Relaxed structures: C2/m TaAs2(100) on Fm-3m SrF2(111)

2 cells of TaAs2(100) on 4 of SrF2(111), with [010] along [1-21]; the film is strained by +5.0% and +3.8% in the plane and −2.2% along its normal. The learned potential PET-MAD placed the film on the substrate, for up to three pairs of terminations. DFT then relaxed up to 6 Å on each side of the interface, with the rest of the substrate held and the rest of the film rigid, and the same atoms of each slab alone.

The interface (24 As, 48 F, 24 Sr and 12 Ta atoms), relaxed in r2SCAN+rVV10:
108
Lattice="0 7.0715 0 -8.1655 0 0 0 0 44.8" pbc="T T F"
F -8.161 0.002 7.084
F -4.078 0.002 7.084
F -6.12 3.538 7.084
F -2.037 3.538 7.084
Sr -6.122 1.178 7.9
Sr -2.039 1.178 7.9
Sr -8.164 4.714 7.9
Sr -4.081 4.714 7.9
F -8.162 2.357 8.738
F -4.079 2.357 8.738
F -6.12 5.893 8.738
F -2.038 5.893 8.738
F -6.123 1.18 10.376
F -2.04 1.18 10.376
F -8.164 4.716 10.376
F -4.081 4.716 10.376
Sr -4.085 2.357 11.216
Sr -0.002 2.357 11.216
Sr -6.126 5.893 11.216
Sr -2.043 5.893 11.216
F -4.083 0 12.052
F 0 0 12.052
F -6.124 3.536 12.052
F -2.041 3.536 12.052
F -4.083 2.357 13.719
F 0 2.357 13.719
F -6.124 5.893 13.719
F -2.041 5.893 13.719
Sr -4.083 0 14.552
Sr 0 0 14.552
Sr -6.124 3.536 14.552
Sr -2.041 3.536 14.552
F -6.124 1.179 15.386
F -2.041 1.179 15.386
F -4.083 4.714 15.386
F 0 4.714 15.386
F -4.083 0 17.053
F 0 0 17.053
F -6.124 3.536 17.053
F -2.041 3.536 17.053
Sr -6.124 1.179 17.886
Sr -2.041 1.179 17.886
Sr -4.083 4.714 17.886
Sr 0 4.714 17.886
F -4.083 2.357 18.72
F 0 2.357 18.72
F -6.124 5.893 18.72
F -2.041 5.893 18.72
F -6.124 1.179 20.386
F -2.041 1.179 20.386
F -4.083 4.714 20.386
F 0 4.714 20.386
Sr -4.096 2.337 21.243
Sr -0.027 2.377 21.209
Sr -6.112 5.917 21.196
Sr -2.016 5.853 21.223
F -0.002 0.052 22.047
F -6.128 3.589 22.016
F -4.014 7.005 22.031
F -2.107 3.481 22.111
F -4.418 2.105 23.745
F -8.135 2.53 23.678
F -1.754 5.709 23.729
F -6.161 6.053 23.683
Sr -0.005 0.079 24.512
Sr -6.116 3.613 24.47
Sr -3.951 6.918 24.484
Sr -2.058 3.462 24.681
F -4.05 4.619 24.749
F -2.058 1.137 24.785
F -7.37 5.153 25.925
F -7.083 1.757 25.955
As -4.997 3.523 27.62
As -1.693 5.336 27.622
As -5.003 7.021 27.55
As -1.572 1.784 27.768
Ta -6.876 1.746 27.996
Ta -6.952 5.299 27.955
Ta -2.807 3.553 29.345
Ta -2.794 7.065 29.34
As -0.083 3.535 29.437
As -0.042 7.043 29.471
As -4.87 1.767 29.861
As -4.898 5.301 29.851
As -2.311 1.764 31.385
As -2.319 5.298 31.369
As -7.186 3.526 31.734
As -7.182 7.066 31.747
Ta -4.401 3.529 31.892
Ta -4.4 7.062 31.889
Ta -0.303 1.76 33.322
Ta -0.303 5.296 33.322
As -5.691 1.758 33.423
As -5.691 5.294 33.423
As -2.418 3.525 33.853
As -2.418 7.061 33.853
As -7.992 3.526 35.32
As -7.992 7.061 35.32
As -4.704 1.757 35.716
As -4.704 5.293 35.716
Ta -1.948 1.757 35.894
Ta -1.948 5.293 35.894
Ta -6.056 3.526 37.168
Ta -6.056 7.061 37.168
As -3.303 3.521 37.423
As -3.303 7.057 37.423
As -7.871 1.753 37.702
As -7.871 5.288 37.702

The strained slab of C2/m TaAs2(100) alone (24 As and 12 Ta atoms), relaxed in r2SCAN+rVV10:
36
Lattice="0 7.0715 0 -8.1655 0 0 0 0 24" pbc="T T F"
As -5.155 3.488 6.826
As -5.155 7.024 6.826
As -1.474 1.72 7.141
As -1.474 5.256 7.141
Ta -6.89 1.72 7.473
Ta -6.89 5.255 7.473
Ta -2.808 3.487 8.731
Ta -2.808 7.023 8.731
As -0.097 3.488 8.913
As -0.097 7.023 8.913
As -4.879 1.72 9.245
As -4.879 5.255 9.245
As -2.331 1.72 10.766
As -2.331 5.255 10.766
As -7.198 3.488 11.163
As -7.198 7.024 11.163
Ta -4.409 3.487 11.272
Ta -4.409 7.023 11.272
Ta -0.33 1.721 12.722
Ta -0.33 5.256 12.722
As -5.718 1.719 12.822
As -5.718 5.255 12.822
As -2.445 3.486 13.253
As -2.445 7.022 13.253
As -8.018 3.486 14.72
As -8.018 7.022 14.72
As -4.731 1.718 15.115
As -4.731 5.254 15.115
Ta -1.975 1.718 15.293
Ta -1.975 5.253 15.293
Ta -6.083 3.486 16.567
Ta -6.083 7.022 16.567
As -3.329 3.482 16.823
As -3.329 7.018 16.823
As -7.898 1.714 17.101
As -7.898 5.249 17.101
